Relaxed structures from a DFT study of these cases:
- bulk polar (Pca21) Hf0.5Zr0.5O2; ordered alloy, stress-free
- bulk hcp Zr; stress-free
- a shorted capacitor of polar (Pca21) Hf0.5Zr0.5O2 (001) between Zr(0001) electrodes; 8 cation planes thick, ordered alloy, hcp Zr strained to fit the film, abrupt single-domain model

They can include metastable forms, forms that only their symmetry keeps from distorting, and reference structures, such as a clean host or a free molecule. Many lattices were held, and may come from another functional. Learned potentials proposed many of the starting structures, and made any amorphous part.

A periodic stack of film and electrode (24 Hf, 96 O and 64 Zr atoms), relaxed in r2SCAN+rVV10 with its third lattice vector free:
184
Lattice="5.2453 0 0 0.0046 15.1053 0 2.1666 6.9251 31.2877" pbc="T T T"
Hf 5.016 0.202 0.093
Zr 2.385 2.969 0.112
O 3.112 1.078 0.443
O 0.462 2.075 0.478
O 3.278 6.333 0.586
O 0.631 11.997 0.631
O 0.618 6.994 0.747
O 3.231 11.307 0.673
O 3.962 3.981 1.136
O 3.932 8.98 1.141
O 1.264 4.409 1.243
O 1.278 9.367 1.153
O 1.305 14.359 1.165
O 3.911 13.914 1.259
Hf 5.316 3.014 2.456
Zr 2.701 5.387 2.466
Hf 5.307 8.044 2.467
Zr 2.692 10.33 2.461
Hf 5.339 12.988 2.486
Zr 2.707 15.334 2.476
O 4.491 1.238 3.033
O 1.868 2.031 2.968
O 4.475 6.322 3.166
O 1.837 7.06 3.162
O 4.471 11.318 3.176
O 1.855 12.06 3.157
O 3.777 3.944 3.671
O 1.137 4.347 3.725
O 3.764 8.973 3.721
O 1.123 9.392 3.727
O 3.799 13.994 3.746
O 1.149 14.419 3.702
Zr 2.371 2.975 4.963
Hf 4.992 5.321 4.984
Zr 2.356 8.012 5.019
Hf 4.982 10.337 5.011
Zr 2.371 13.021 5.017
Hf 4.991 15.358 4.977
O 0.585 1.992 5.584
O 3.212 6.27 5.631
O 3.215 16.326 5.569
O 0.59 7.021 5.689
O 3.222 11.306 5.672
O 0.584 12.058 5.675
O 3.931 3.924 6.202
O 1.294 4.337 6.223
O 1.283 14.421 6.237
O 3.929 8.964 6.263
O 1.283 9.392 6.268
O 3.937 14.005 6.261
Hf 5.325 2.976 7.477
Zr 2.695 5.33 7.503
Hf 5.334 8.03 7.538
Hf 5.333 13.045 7.532
Zr 2.714 15.374 7.515
Zr 2.713 10.356 7.555
O 1.86 2.016 8.099
O 4.488 6.298 8.158
O 1.857 7.061 8.17
O 4.492 11.327 8.202
O 1.864 12.097 8.163
O 4.488 16.359 8.151
O 3.784 3.939 8.719
O 1.134 4.346 8.729
O 3.796 8.971 8.798
O 1.146 9.402 8.808
O 3.791 14.002 8.788
O 1.153 14.429 8.773
Zr 2.382 2.953 9.993
Hf 5.001 5.324 9.995
Hf 4.988 15.35 10.04
Zr 2.357 8.035 10.074
Hf 4.978 10.35 10.083
Zr 2.363 13.028 10.076
O 3.214 6.273 10.631
O 5.836 17.093 10.64
O 5.834 7.037 10.708
O 3.191 11.281 10.674
O 5.81 12.09 10.687
O 3.223 16.329 10.667
O 3.942 3.939 11.224
O 1.302 4.338 11.226
O 3.907 8.962 11.339
O 3.931 13.99 11.33
O 1.273 14.432 11.313
O 1.274 9.407 11.351
Hf 5.327 2.961 12.47
Zr 2.699 5.34 12.486
Hf 5.333 8.058 12.587
Zr 2.72 10.378 12.649
Hf 5.343 13.022 12.606
Zr 2.72 15.348 12.577
O 4.55 11.246 13.136
O 1.925 12.173 13.101
O 1.866 17.115 13.131
O 4.492 6.297 13.151
O 1.86 7.063 13.196
O 4.507 16.358 13.207
O 3.781 3.951 13.718
O 1.133 4.334 13.722
O 3.83 8.934 13.893
O 1.144 9.41 13.91
O 3.809 13.978 13.881
O 1.19 14.445 13.859
Hf 4.987 5.31 14.967
Zr 2.382 18.086 14.97
Zr 2.334 8.01 15.097
Zr 2.331 13.02 15.145
Hf 4.983 15.363 15.068
Hf 4.928 10.332 15.18
O 3.041 11.132 15.39
O 5.686 12.201 15.416
O 3.247 16.357 15.647
O 3.266 6.289 15.673
O 5.825 7.01 15.724
O 5.933 17.042 15.767
O 3.919 3.898 16.221
O 1.261 4.391 16.213
O 1.166 14.504 16.425
O 3.772 8.832 16.482
O 1.167 9.313 16.49
O 3.842 14.064 16.453
Zr 2.744 5.247 17.489
Zr 2.642 10.365 17.538
Hf 5.294 12.987 17.462
Zr 2.656 15.506 17.546
Hf 5.398 18.176 17.463
Hf 5.269 7.909 17.607
O 4.626 11.067 17.552
O 2.009 12.317 17.6
O 3.885 17.039 18.225
O 6.459 6.39 18.278
O 1.317 16.669 18.722
O 3.91 6.789 18.759
Zr 5.096 5.157 19.718
Zr 2.504 18.276 19.704
Zr 4.775 10.927 19.762
Zr 2.127 12.464 19.792
Zr 4.883 16.74 20.147
Zr 2.215 6.624 20.205
Zr 4.651 13.852 20.525
Zr 1.983 15.177 20.55
Zr 4.416 8.259 20.662
Zr 1.805 9.487 20.715
Zr 5.744 18.473 22.511
Zr 3.096 19.998 22.593
Zr 5.558 6.385 22.7
Zr 3.287 11.008 22.71
Zr 5.897 12.208 22.73
Zr 3.052 16.966 22.681
Zr 3.244 13.897 23.24
Zr 5.684 15.462 23.198
Zr 2.809 7.966 23.502
Zr 5.424 9.243 23.646
Zr 4.305 18.357 25.339
Zr 6.819 20.059 25.365
Zr 4.124 6.222 25.567
Zr 6.871 10.844 25.59
Zr 4.275 12.077 25.565
Zr 6.836 13.787 25.602
Zr 6.926 16.999 25.588
Zr 4.257 15.342 25.895
Zr 6.365 7.907 26.432
Zr 3.721 9.073 26.477
Zr 2.683 18.42 28.092
Zr 5.292 19.91 28.127
Zr 2.593 12.206 28.199
Zr 5.221 13.695 28.216
Zr 2.461 15.263 28.312
Zr 5.154 16.917 28.314
Zr 2.536 6.334 28.481
Zr 5.146 10.658 28.479
Zr 4.915 7.65 29.295
Zr 2.297 9.363 29.294
O 6.317 18.294 29.52
O 3.573 13.852 29.573
O 5.954 15.443 29.752
O 3.343 16.675 29.782
O 3.417 11.147 29.971
O 6.07 20.981 29.957
Zr 4.464 14.911 31.187
Hf 7.126 17.299 31.189
Zr 4.593 19.93 31.24
Hf 7.224 12.266 31.259
